Relaxed structures from a DFT study of Cr on Mo's site in free-standing monolayer 2H-MoTe2

They can include metastable forms and reference structures, such as a clean host or a free molecule. Learned potentials proposed many of the starting structures, and made any amorphous part.

A slab (CrMo35Te72, charge -2, net moment 2 μB), relaxed in r2SCAN+rVV10:
108
Lattice="21.2375 0 0 -10.6187 18.3922 0 0 0 20" pbc="T T F"
Te 3.533 2.041 8.215
Te 7.076 2.037 8.212
Te 10.62 2.043 8.206
Te 14.164 2.037 8.21
Te 17.709 2.039 8.219
Te 1.762 5.147 8.164
Te 5.292 5.116 8.219
Te 8.845 5.108 8.21
Te 12.397 5.109 8.211
Te 15.948 5.115 8.22
Te -1.761 5.151 8.161
Te -3.535 8.19 8.204
Te 0 8.184 8.221
Te 3.536 8.188 8.2
Te 7.077 8.177 8.204
Te 10.621 8.178 8.21
Te 14.165 8.178 8.206
Te -5.297 11.238 8.204
Te -1.764 11.245 8.198
Te 1.763 11.244 8.197
Te 5.298 11.236 8.2
Te 8.844 11.248 8.208
Te 12.397 11.249 8.211
Te -7.047 14.292 8.184
Te -3.527 14.3 8.21
Te -0.001 14.3 8.199
Te 3.525 14.298 8.205
Te 7.047 14.29 8.181
Te 10.62 14.32 8.214
Te 5.269 17.349 8.17
Te -8.819 17.356 8.235
Te -5.272 17.352 8.175
Te -1.76 17.366 8.2
Te 1.759 17.365 8.2
Te 8.815 17.352 8.229
Te 0 1.974 8.331
Mo 5.31 3.065 9.999
Mo 8.852 3.062 9.999
Mo 12.389 3.06 9.999
Mo 15.927 3.064 9.998
Mo -1.818 3.198 9.998
Mo 1.824 3.19 9.999
Mo -0.001 6.127 10
Mo 7.076 6.139 9.998
Mo 10.62 6.131 9.999
Mo 14.166 6.141 10
Mo -3.504 6.162 10.001
Mo 3.506 6.163 9.999
Mo -5.304 9.201 10.001
Mo -1.776 9.218 10.001
Mo 1.778 9.217 9.999
Mo 5.305 9.2 9.997
Mo 8.844 9.2 9.997
Mo 12.397 9.2 9.999
Mo -7.053 12.265 9.998
Mo -3.525 12.255 9.999
Mo 0 12.262 9.998
Mo 3.526 12.253 9.995
Mo 7.054 12.261 9.993
Mo 10.619 12.265 9.995
Mo -8.787 15.267 9.995
Mo -5.296 15.324 9.997
Mo -1.755 15.325 9.997
Mo 1.756 15.323 9.995
Mo 5.293 15.322 9.992
Mo 8.788 15.266 9.992
Cr 10.612 18.209 9.995
Mo -6.964 18.375 9.997
Mo -3.525 18.367 9.998
Mo -0.001 18.389 9.997
Mo 3.526 18.367 9.995
Mo 6.963 18.364 9.994
Te -0.001 1.971 11.663
Te 3.533 2.039 11.781
Te 7.076 2.036 11.784
Te 10.62 2.042 11.791
Te 14.164 2.034 11.785
Te 17.709 2.035 11.775
Te -1.761 5.149 11.839
Te 1.763 5.146 11.834
Te 5.292 5.115 11.779
Te 8.845 5.108 11.788
Te 12.396 5.108 11.787
Te 15.948 5.113 11.78
Te -3.535 8.19 11.798
Te 0.002 8.184 11.779
Te 3.537 8.19 11.797
Te 7.077 8.179 11.79
Te 10.62 8.18 11.786
Te 14.163 8.179 11.794
Te -5.298 11.24 11.794
Te -1.763 11.246 11.8
Te 1.765 11.246 11.797
Te 5.299 11.238 11.79
Te 8.843 11.25 11.782
Te 12.394 11.251 11.783
Te -7.05 14.294 11.809
Te -3.527 14.302 11.786
Te 0.001 14.301 11.795
Te 3.527 14.299 11.783
Te 7.048 14.291 11.803
Te 10.618 14.321 11.773
Te 5.27 17.347 11.817
Te -8.82 17.355 11.755
Te -5.273 17.352 11.819
Te -1.759 17.366 11.794
Te 1.76 17.364 11.792
Te 8.814 17.351 11.757

A slab (CrMo35Te72, charge -2, net moment 4 μB), relaxed in r2SCAN+rVV10:
108
Lattice="21.2375 0 0 -10.6187 18.3922 0 0 0 20" pbc="T T F"
Te -1.761 5.201 8.119
Te 5.242 17.317 8.12
Te 3.537 2.046 8.206
Te 7.083 2.041 8.212
Te 10.624 2.043 8.206
Te 14.178 2.026 8.212
Te 1.764 5.147 8.19
Te 5.3 5.114 8.221
Te 8.852 5.111 8.21
Te 12.405 5.103 8.218
Te 15.953 5.107 8.211
Te -3.539 8.192 8.212
Te 0.005 8.199 8.215
Te 3.537 8.189 8.2
Te 7.079 8.178 8.207
Te 10.622 8.181 8.213
Te 14.164 8.176 8.204
Te -5.299 11.241 8.205
Te -1.767 11.248 8.199
Te 1.758 11.245 8.198
Te 5.293 11.231 8.203
Te 12.396 11.248 8.209
Te 8.84 11.256 8.219
Te -7.041 14.286 8.181
Te -3.526 14.302 8.208
Te -0.006 14.301 8.2
Te 3.519 14.29 8.216
Te 7.024 14.284 8.165
Te 10.619 14.327 8.231
Te -8.794 17.342 8.19
Te -5.286 17.361 8.203
Te -1.764 17.366 8.202
Te 1.757 17.366 8.212
Te -0.006 2.041 8.296
Te 17.76 2.01 8.282
Te 8.876 17.382 8.32
Mo 3.602 0.004 10
Mo 10.611 0.001 10.001
Mo 12.398 3.046 10
Mo 5.312 3.06 10
Mo 8.858 3.066 10.001
Mo 15.923 3.073 10
Mo 1.828 3.154 10
Mo -1.755 3.315 10
Mo -3.504 6.147 10
Mo 7.083 6.138 10
Mo 10.624 6.132 10
Mo 14.181 6.14 10
Mo -0.02 6.153 10
Mo 3.52 6.166 10
Mo -5.312 9.205 10
Mo -1.769 9.222 10
Mo 1.779 9.219 10
Mo 5.304 9.195 10
Mo 8.843 9.2 10
Mo 12.4 9.198 10
Mo 3.52 12.242 10
Mo -7.056 12.263 10
Mo -3.526 12.259 10
Mo -0.005 12.264 10
Mo 7.034 12.27 9.999
Mo 10.629 12.261 9.999
Mo 8.744 15.215 9.999
Mo -8.759 15.276 9.999
Mo -5.293 15.312 10
Mo -1.759 15.326 10
Mo 1.747 15.318 10
Mo 5.285 15.327 9.999
Cr -10.434 18.341 10
Mo 6.874 18.261 9.999
Mo -3.518 18.38 10
Mo 3.548 18.355 10
Te -0.006 2.041 11.703
Te 17.76 2.009 11.717
Te 8.876 17.383 11.678
Te 3.536 2.046 11.794
Te 7.082 2.041 11.789
Te 10.625 2.043 11.795
Te 14.179 2.025 11.788
Te 1.764 5.147 11.81
Te 5.3 5.114 11.78
Te 8.852 5.111 11.791
Te 12.405 5.104 11.782
Te 15.953 5.106 11.789
Te -3.54 8.192 11.789
Te 0.005 8.199 11.786
Te 3.538 8.189 11.801
Te 7.079 8.178 11.794
Te 10.622 8.181 11.787
Te 14.164 8.176 11.797
Te -5.299 11.241 11.795
Te -1.767 11.248 11.802
Te 1.759 11.245 11.802
Te 5.293 11.232 11.797
Te 12.395 11.248 11.79
Te 8.84 11.257 11.78
Te -7.041 14.287 11.819
Te -3.526 14.302 11.793
Te -0.006 14.301 11.801
Te 3.519 14.29 11.784
Te 7.025 14.284 11.833
Te 10.619 14.328 11.768
Te -8.794 17.341 11.809
Te -5.287 17.361 11.797
Te -1.764 17.366 11.799
Te 1.758 17.366 11.788
Te -1.761 5.201 11.881
Te 5.243 17.317 11.879

A slab (CrMo35Te72, charge -2, net moment 6 μB), relaxed in r2SCAN+rVV10:
108
Lattice="21.2375 0 0 -10.6187 18.3922 0 0 0 20" pbc="T T F"
Te -1.767 5.217 8.115
Te -6.982 14.25 8.116
Te 6.992 14.268 8.126
Te 5.235 17.31 8.126
Te 3.531 2.036 8.202
Te 7.078 2.035 8.217
Te 10.622 2.042 8.206
Te 14.176 2.024 8.213
Te -0.026 2.099 8.248
Te 1.766 5.139 8.203
Te 5.304 5.109 8.217
Te 8.854 5.11 8.208
Te 12.403 5.104 8.218
Te 15.949 5.109 8.212
Te -3.537 8.192 8.21
Te 0.009 8.2 8.212
Te 3.54 8.183 8.197
Te 7.082 8.175 8.206
Te 10.623 8.186 8.218
Te 14.164 8.176 8.201
Te -5.291 11.23 8.21
Te -1.761 11.243 8.196
Te 1.762 11.24 8.199
Te 5.297 11.226 8.212
Te 8.843 11.261 8.213
Te 12.401 11.255 8.212
Te -3.511 14.297 8.213
Te -0.002 14.295 8.198
Te 3.51 14.286 8.215
Te -8.812 17.316 8.248
Te -5.283 17.349 8.204
Te -1.76 17.363 8.197
Te 1.753 17.363 8.212
Te 17.755 2.014 8.283
Te 10.623 14.366 8.284
Te 8.879 17.386 8.343
Mo 3.615 0.003 10
Mo 10.607 0 10.001
Cr 0.169 0.095 10.001
Mo 12.396 3.046 10.001
Mo 1.812 3.126 9.999
Mo 5.3 3.058 10
Mo 8.857 3.067 10
Mo 15.919 3.075 10.001
Mo -1.767 3.339 10
Mo 7.086 6.133 10
Mo 10.623 6.131 10.001
Mo 14.178 6.142 10.001
Mo -3.507 6.152 10
Mo -0.024 6.159 10
Mo 3.532 6.163 10
Mo -5.309 9.194 10.001
Mo -1.764 9.221 10
Mo 1.784 9.213 10
Mo 5.305 9.183 10
Mo 8.838 9.209 10.001
Mo 12.409 9.204 10.001
Mo 3.518 12.241 10.001
Mo 10.625 12.246 10.001
Mo -7.042 12.275 10.001
Mo -3.514 12.25 10.001
Mo -0.003 12.258 10.001
Mo 7.047 12.278 10.001
Mo -8.61 15.189 10.001
Mo 8.633 15.201 10.002
Mo -5.295 15.29 10
Mo -1.746 15.327 10.001
Mo 1.743 15.315 10.001
Mo 5.281 15.309 10.001
Mo 6.864 18.266 10.001
Mo -3.514 18.366 10
Mo 3.54 18.353 10.001
Te 17.755 2.014 11.718
Te 10.623 14.367 11.718
Te 8.88 17.387 11.659
Te 3.53 2.037 11.797
Te 7.078 2.035 11.782
Te 10.622 2.043 11.795
Te 14.176 2.024 11.789
Te -0.026 2.1 11.752
Te 1.766 5.139 11.796
Te 5.303 5.109 11.782
Te 8.853 5.109 11.793
Te 12.403 5.104 11.783
Te 15.95 5.109 11.79
Te -3.536 8.192 11.791
Te 0.009 8.199 11.788
Te 3.54 8.182 11.803
Te 7.082 8.174 11.795
Te 10.623 8.186 11.783
Te 14.164 8.175 11.8
Te -5.29 11.23 11.792
Te -1.761 11.243 11.806
Te 1.761 11.239 11.803
Te 5.297 11.225 11.79
Te 8.843 11.261 11.789
Te 12.401 11.255 11.79
Te -3.511 14.297 11.788
Te -0.003 14.295 11.803
Te 3.51 14.286 11.787
Te -8.811 17.317 11.752
Te -5.283 17.349 11.796
Te -1.761 17.364 11.803
Te 1.753 17.364 11.79
Te -1.766 5.217 11.885
Te -6.982 14.251 11.885
Te 6.992 14.268 11.877
Te 5.235 17.311 11.876

A slab (CrMo35Te72, charge -2, net moment 2 μB), relaxed in HSE06:
108
Lattice="21.0747 0 0 -10.5374 18.2512 0 0 0 20" pbc="T T F"
Te 3.497 2.018 8.245
Te 7.021 2.016 8.218
Te 10.538 2.025 8.212
Te 14.054 2.016 8.218
Te 17.579 2.017 8.246
Te -1.746 5.13 8.16
Te 1.747 5.13 8.16
Te 5.25 5.074 8.226
Te 8.775 5.065 8.221
Te 12.301 5.065 8.221
Te 15.826 5.074 8.226
Te -3.511 8.129 8.211
Te 0 8.133 8.225
Te 3.511 8.129 8.211
Te 7.023 8.112 8.212
Te 10.538 8.111 8.219
Te 14.053 8.112 8.212
Te -5.256 11.148 8.211
Te 5.257 11.148 8.211
Te -1.75 11.16 8.206
Te 1.751 11.16 8.206
Te 8.775 11.157 8.221
Te 12.3 11.157 8.221
Te -6.987 14.173 8.195
Te -3.496 14.185 8.218
Te 0 14.19 8.207
Te 3.497 14.184 8.218
Te 6.987 14.173 8.195
Te 10.538 14.207 8.233
Te -8.732 17.205 8.234
Te -5.216 17.204 8.171
Te -1.744 17.23 8.213
Te 1.745 17.23 8.213
Te 5.216 17.204 8.171
Te 8.732 17.205 8.234
Te 0 1.975 8.33
Mo 5.281 3.043 10
Mo 8.783 3.03 10
Mo 12.292 3.03 10
Mo 15.795 3.043 10
Mo -1.788 3.209 10
Mo 1.789 3.209 10
Mo -3.48 6.117 10
Mo 0 6.1 10
Mo 3.481 6.117 10
Mo 7.018 6.092 10
Mo 10.538 6.08 10
Mo 14.058 6.092 10
Mo -5.268 9.129 10
Mo 5.269 9.129 10
Mo 8.775 9.124 10
Mo 12.3 9.124 10
Mo -1.763 9.151 10
Mo 1.764 9.151 10
Mo -6.996 12.161 10
Mo -3.498 12.156 10
Mo 0 12.17 10
Mo 3.499 12.156 10
Mo 6.997 12.161 10
Mo 10.538 12.163 10
Mo -8.709 15.141 10
Mo 8.71 15.141 10
Mo -5.246 15.2 10
Mo -1.74 15.202 10
Mo 1.741 15.202 10
Mo 5.247 15.2 10
Cr 10.537 18.058 10
Mo -6.884 18.192 10
Mo -3.498 18.223 10
Mo 0 18.249 10
Mo 3.499 18.224 10
Mo 6.885 18.191 10
Te 0 1.975 11.67
Te 3.497 2.018 11.755
Te 7.021 2.016 11.782
Te 10.538 2.025 11.788
Te 14.054 2.016 11.782
Te 17.579 2.017 11.754
Te -1.746 5.13 11.84
Te 1.747 5.13 11.84
Te 5.25 5.074 11.774
Te 8.775 5.065 11.78
Te 12.301 5.065 11.779
Te 15.826 5.074 11.774
Te -3.511 8.129 11.789
Te 0 8.133 11.775
Te 3.511 8.129 11.79
Te 7.023 8.112 11.788
Te 10.538 8.111 11.781
Te 14.053 8.112 11.788
Te -5.256 11.148 11.79
Te 5.257 11.148 11.79
Te -1.75 11.16 11.794
Te 1.75 11.16 11.795
Te 8.775 11.157 11.78
Te 12.3 11.157 11.78
Te -6.987 14.173 11.805
Te -3.496 14.185 11.782
Te 0 14.19 11.793
Te 3.497 14.184 11.783
Te 6.987 14.173 11.806
Te 10.538 14.207 11.767
Te -8.732 17.205 11.767
Te -5.216 17.204 11.829
Te -1.744 17.23 11.788
Te 1.745 17.23 11.788
Te 5.216 17.204 11.829
Te 8.732 17.205 11.767

A slab (CrMo35Te72, charge -2, net moment 4 μB), relaxed in HSE06:
108
Lattice="21.0747 0 0 -10.5374 18.2512 0 0 0 20" pbc="T T F"
Te -1.75 5.168 8.126
Te 5.191 17.182 8.127
Te 3.501 2.024 8.232
Te 7.027 2.02 8.218
Te 10.539 2.027 8.211
Te 14.062 2.01 8.219
Te 1.747 5.125 8.185
Te 5.255 5.073 8.227
Te 8.78 5.07 8.218
Te 12.306 5.064 8.226
Te 15.827 5.071 8.218
Te -3.514 8.131 8.219
Te 0.003 8.142 8.221
Te 3.511 8.129 8.208
Te 7.023 8.114 8.212
Te 10.538 8.117 8.221
Te 14.052 8.113 8.21
Te -5.256 11.149 8.212
Te 5.253 11.144 8.21
Te -1.752 11.161 8.205
Te 1.746 11.159 8.205
Te 8.772 11.168 8.226
Te 12.302 11.159 8.217
Te -6.973 14.167 8.181
Te -3.492 14.185 8.214
Te -0.004 14.189 8.206
Te 3.487 14.178 8.221
Te 6.963 14.171 8.172
Te 10.538 14.217 8.247
Te -8.706 17.194 8.188
Te -5.226 17.213 8.195
Te -1.746 17.23 8.209
Te 1.74 17.23 8.219
Te -0.009 2.039 8.297
Te 17.616 1.998 8.295
Te 8.781 17.244 8.309
Mo 10.529 0.002 10
Mo 5.277 3.037 10
Mo 8.787 3.039 10
Mo 12.296 3.021 10
Mo 15.788 3.054 10
Mo 1.796 3.167 10
Mo -1.744 3.298 10
Mo -3.482 6.104 10
Mo -0.019 6.115 10
Mo 3.489 6.121 10
Mo 7.024 6.092 10
Mo 10.539 6.084 10
Mo 14.069 6.094 10
Mo 5.266 9.124 10
Mo 8.771 9.128 10
Mo 12.304 9.126 10
Mo 15.8 9.131 10
Mo -1.757 9.153 10
Mo 1.765 9.15 10
Mo 3.493 12.148 10
Mo -6.997 12.162 10
Mo -3.497 12.159 10
Mo -0.004 12.169 10.001
Mo 6.981 12.172 10
Mo 10.548 12.158 10
Mo -8.666 15.142 10
Mo 8.661 15.105 10
Mo -5.241 15.189 10
Mo -1.741 15.204 10
Mo 1.732 15.197 10
Mo 5.234 15.206 10
Mo 6.809 18.117 10
Cr -10.367 18.181 10
Mo -6.928 18.216 9.999
Mo -3.488 18.232 10
Mo 3.512 18.214 10
Te -0.009 2.038 11.702
Te 17.616 1.998 11.704
Te 8.782 17.244 11.69
Te 3.5 2.024 11.767
Te 7.026 2.02 11.782
Te 10.539 2.027 11.789
Te 14.062 2.01 11.782
Te 1.747 5.124 11.814
Te 5.255 5.073 11.773
Te 8.78 5.07 11.783
Te 12.306 5.064 11.774
Te 15.827 5.07 11.783
Te -3.514 8.13 11.782
Te 0.003 8.141 11.78
Te 3.511 8.128 11.793
Te 7.023 8.113 11.788
Te 10.538 8.117 11.78
Te 14.052 8.113 11.791
Te -5.257 11.15 11.789
Te 5.253 11.144 11.79
Te -1.752 11.161 11.796
Te 1.746 11.159 11.796
Te 8.772 11.168 11.774
Te 12.302 11.159 11.784
Te -6.973 14.167 11.819
Te -3.493 14.186 11.786
Te -0.004 14.189 11.795
Te 3.487 14.178 11.78
Te 6.964 14.172 11.828
Te 10.538 14.217 11.753
Te -8.706 17.194 11.811
Te -5.227 17.214 11.804
Te -1.746 17.23 11.792
Te 1.74 17.231 11.782
Te -1.75 5.167 11.874
Te 5.191 17.182 11.874

A slab (CrMo35Te72, charge -2, net moment 6 μB), relaxed in HSE06:
108
Lattice="21.0747 0 0 -10.5374 18.2512 0 0 0 20" pbc="T T F"
Te -1.757 5.184 8.12
Te -6.926 14.137 8.12
Te 6.93 14.155 8.13
Te 5.186 17.175 8.13
Te 3.502 2.022 8.212
Te 7.022 2.02 8.225
Te 10.536 2.028 8.212
Te 14.061 2.009 8.219
Te -0.026 2.1 8.247
Te 1.751 5.107 8.211
Te 5.261 5.071 8.225
Te 8.783 5.071 8.213
Te 12.304 5.065 8.226
Te 15.823 5.073 8.218
Te -3.513 8.133 8.216
Te 0.007 8.141 8.218
Te 3.511 8.122 8.202
Te 7.024 8.111 8.212
Te 10.538 8.124 8.226
Te 14.052 8.113 8.205
Te -5.25 11.142 8.216
Te 5.252 11.138 8.218
Te -1.749 11.158 8.201
Te 1.745 11.154 8.205
Te 8.771 11.173 8.219
Te 12.305 11.167 8.218
Te -3.484 14.186 8.218
Te -0.005 14.186 8.205
Te 3.476 14.174 8.219
Te -8.731 17.179 8.247
Te -5.239 17.214 8.212
Te -1.748 17.23 8.202
Te 1.734 17.231 8.218
Te 17.613 2.002 8.295
Te 10.54 14.253 8.296
Te 8.794 17.245 8.34
Mo 3.594 0.003 10
Mo 10.521 0.001 10
Cr 0.164 0.094 10
Mo 5.258 3.036 10
Mo 8.787 3.046 10
Mo 12.296 3.022 10
Mo 1.799 3.111 10
Mo 15.787 3.058 10
Mo -1.755 3.325 10
Mo -3.486 6.111 10
Mo -0.026 6.119 10
Mo 3.503 6.121 10
Mo 7.031 6.087 10
Mo 10.537 6.083 10
Mo 14.066 6.098 10
Mo 1.769 9.144 10
Mo 5.261 9.111 10
Mo 8.765 9.138 10
Mo 12.314 9.132 10
Mo 15.801 9.122 10
Mo -1.754 9.154 10
Mo 3.487 12.148 10
Mo 10.541 12.143 10
Mo -6.988 12.177 10
Mo -3.487 12.155 10
Mo -0.006 12.164 10
Mo 6.988 12.18 10
Mo -8.535 15.069 10
Mo 8.556 15.078 10
Mo -5.251 15.169 10
Mo -1.734 15.211 10
Mo 1.726 15.197 10
Mo 5.229 15.186 10
Mo 6.798 18.122 10
Mo -3.484 18.225 10
Mo 3.505 18.213 10
Te 17.614 2.002 11.705
Te 10.541 14.254 11.705
Te 8.795 17.245 11.66
Te 3.502 2.022 11.789
Te 7.023 2.02 11.775
Te 10.537 2.028 11.788
Te 14.061 2.009 11.781
Te -0.026 2.101 11.754
Te 1.75 5.107 11.789
Te 5.261 5.072 11.775
Te 8.783 5.071 11.787
Te 12.304 5.065 11.774
Te 15.823 5.073 11.782
Te -3.513 8.133 11.783
Te 0.007 8.141 11.781
Te 3.511 8.122 11.798
Te 7.024 8.111 11.788
Te 10.538 8.124 11.774
Te 14.052 8.113 11.794
Te -5.25 11.142 11.783
Te 5.252 11.138 11.782
Te -1.749 11.158 11.799
Te 1.745 11.154 11.795
Te 8.771 11.173 11.781
Te 12.305 11.167 11.782
Te -3.483 14.186 11.781
Te -0.005 14.186 11.795
Te 3.476 14.174 11.781
Te -8.73 17.178 11.754
Te -5.239 17.214 11.789
Te -1.748 17.23 11.798
Te 1.734 17.231 11.782
Te -1.757 5.184 11.879
Te -6.926 14.137 11.88
Te 6.929 14.155 11.87
Te 5.186 17.175 11.87

A slab (CrMo35Te72, charge -2), relaxed in HSE06:
108
Lattice="21.0747 0 0 -10.5374 18.2512 0 0 0 20" pbc="T T F"
Te 1.736 5.148 8.146
Te 7.011 2.008 8.216
Te 10.533 2.022 8.21
Te 14.049 2.017 8.221
Te 17.568 2.024 8.244
Te -1.756 5.145 8.165
Te 5.241 5.06 8.221
Te 8.766 5.059 8.225
Te 12.294 5.064 8.22
Te 15.817 5.078 8.225
Te -3.514 8.135 8.209
Te -0.004 8.143 8.221
Te 3.512 8.124 8.217
Te 7.02 8.106 8.21
Te 10.533 8.109 8.219
Te 14.048 8.112 8.213
Te -5.252 11.145 8.211
Te 5.261 11.147 8.212
Te -1.743 11.16 8.205
Te 1.756 11.16 8.204
Te 8.776 11.157 8.221
Te 12.3 11.156 8.219
Te -6.965 14.161 8.192
Te -3.479 14.172 8.212
Te 0.009 14.188 8.206
Te 3.502 14.185 8.219
Te 6.987 14.175 8.186
Te 10.545 14.214 8.243
Te -8.724 17.19 8.233
Te -5.191 17.18 8.153
Te -1.739 17.226 8.217
Te 1.749 17.229 8.211
Te 5.222 17.206 8.171
Te 8.748 17.222 8.246
Te -0.025 2.014 8.31
Te 3.462 1.989 8.278
Mo 10.544 -0.001 10
Mo 5.278 3.038 10
Mo 8.774 3.019 10
Mo 12.282 3.03 10
Mo 15.788 3.049 10
Mo -1.806 3.218 10
Mo 1.748 3.25 10
Mo -3.492 6.128 10
Mo -0.005 6.119 10
Mo 3.48 6.1 10
Mo 7.004 6.086 10
Mo 10.532 6.078 10
Mo 14.049 6.092 10
Mo -5.27 9.128 10
Mo 5.273 9.127 10
Mo 8.77 9.12 10
Mo 12.296 9.124 10
Mo -1.765 9.155 10
Mo 1.76 9.153 10
Mo -6.995 12.155 10
Mo -3.49 12.153 10
Mo 0.008 12.169 10
Mo 3.503 12.155 10
Mo 7.002 12.166 10
Mo 10.54 12.159 10
Mo -8.677 15.14 10
Mo 8.695 15.144 10
Mo -5.219 15.183 10
Mo -1.733 15.193 10
Mo 1.744 15.204 10
Mo 5.254 15.199 10
Mo -6.856 18.118 10
Cr 10.569 18.113 10.001
Mo -3.502 18.219 10
Mo 3.501 18.221 10
Mo 6.885 18.201 10
Te -0.025 2.014 11.69
Te 3.462 1.99 11.723
Te 7.011 2.008 11.784
Te 10.533 2.022 11.79
Te 14.049 2.017 11.78
Te 17.568 2.023 11.756
Te -1.756 5.145 11.835
Te 5.241 5.061 11.779
Te 8.766 5.059 11.776
Te 12.294 5.064 11.781
Te 15.817 5.078 11.776
Te -3.514 8.135 11.792
Te -0.004 8.143 11.779
Te 3.512 8.124 11.783
Te 7.02 8.106 11.79
Te 10.533 8.109 11.781
Te 14.048 8.112 11.787
Te -5.252 11.145 11.789
Te 5.261 11.147 11.788
Te -1.743 11.16 11.796
Te 1.756 11.16 11.796
Te 8.776 11.157 11.779
Te 12.3 11.156 11.781
Te -6.965 14.161 11.809
Te -3.479 14.172 11.789
Te 0.009 14.188 11.794
Te 3.502 14.185 11.781
Te 6.987 14.174 11.814
Te 10.545 14.214 11.757
Te -8.724 17.189 11.768
Te -5.191 17.18 11.847
Te -1.739 17.226 11.783
Te 1.749 17.229 11.789
Te 5.222 17.206 11.829
Te 8.748 17.221 11.754
Te 1.736 5.148 11.854

A slab (CrMo35Te72), relaxed in HSE06:
108
Lattice="21.0747 0 0 -10.5374 18.2512 0 0 0 20" pbc="T T F"
Te 3.521 2.03 8.199
Te 7.026 2.024 8.214
Te 10.538 2.025 8.213
Te 14.05 2.024 8.213
Te 17.556 2.03 8.201
Te -1.753 5.058 8.205
Te 1.754 5.057 8.207
Te 5.268 5.069 8.216
Te 8.782 5.067 8.212
Te 12.295 5.067 8.213
Te 15.808 5.068 8.217
Te -3.512 8.107 8.213
Te 0 8.102 8.219
Te 3.513 8.107 8.211
Te 7.025 8.11 8.211
Te 10.538 8.11 8.214
Te 14.051 8.11 8.21
Te -5.27 11.153 8.215
Te -1.756 11.151 8.211
Te 1.757 11.151 8.212
Te 5.271 11.153 8.214
Te 8.78 11.152 8.212
Te 12.296 11.152 8.215
Te -7.031 14.201 8.206
Te -3.518 14.197 8.218
Te 0.001 14.193 8.213
Te 3.519 14.196 8.215
Te 7.033 14.201 8.207
Te 10.538 14.186 8.203
Te -5.279 17.238 8.21
Te -1.758 17.235 8.212
Te 1.759 17.235 8.213
Te 5.28 17.238 8.209
Te 0 1.962 8.276
Te -8.836 17.267 8.273
Te 8.838 17.268 8.269
Mo 3.519 0.021 10
Mo 17.559 0.017 10
Mo 1.783 3.038 10
Mo 5.268 3.036 10
Mo 8.783 3.04 10
Mo 12.294 3.039 10
Mo 15.806 3.036 10
Mo 19.296 3.041 10
Mo -3.502 6.078 10
Mo -0.001 6.063 10
Mo 3.504 6.08 9.999
Mo 7.027 6.084 9.999
Mo 10.537 6.08 10
Mo 14.049 6.085 10
Mo -1.759 9.124 10
Mo 1.761 9.123 9.999
Mo 5.27 9.121 9.999
Mo 8.779 9.124 9.999
Mo 12.297 9.123 10
Mo 15.804 9.121 10
Mo -7.025 12.176 10
Mo -3.511 12.164 10
Mo 0 12.163 9.999
Mo 3.513 12.166 9.999
Mo 7.028 12.174 9.999
Mo 10.536 12.165 10
Mo -5.283 15.213 10
Mo -1.756 15.21 10
Mo 1.759 15.208 9.999
Mo 5.281 15.212 9.999
Mo 8.793 15.194 9.999
Mo 12.285 15.191 10
Mo -3.517 18.245 10
Mo 0 18.249 10
Mo 3.519 18.247 10
Cr 10.536 18.246 10
Te 0.001 1.962 11.724
Te -8.836 17.267 11.727
Te 8.837 17.267 11.73
Te 3.521 2.031 11.801
Te 7.026 2.024 11.785
Te 10.538 2.025 11.787
Te 14.049 2.024 11.787
Te 17.556 2.029 11.799
Te -1.753 5.058 11.795
Te 1.754 5.058 11.793
Te 5.268 5.069 11.783
Te 8.781 5.067 11.788
Te 12.294 5.067 11.787
Te 15.808 5.068 11.783
Te -3.511 8.108 11.787
Te 0.001 8.102 11.78
Te 3.513 8.108 11.787
Te 7.025 8.11 11.788
Te 10.538 8.11 11.785
Te 14.051 8.11 11.79
Te -5.27 11.153 11.785
Te -1.756 11.151 11.788
Te 1.757 11.151 11.787
Te 5.271 11.153 11.784
Te 8.78 11.152 11.787
Te 12.295 11.152 11.785
Te -7.031 14.201 11.795
Te -3.517 14.197 11.782
Te 0.001 14.193 11.786
Te 3.519 14.196 11.784
Te 7.033 14.201 11.791
Te 10.538 14.186 11.796
Te -5.279 17.238 11.79
Te -1.758 17.235 11.787
Te 1.759 17.235 11.786
Te 5.28 17.237 11.789
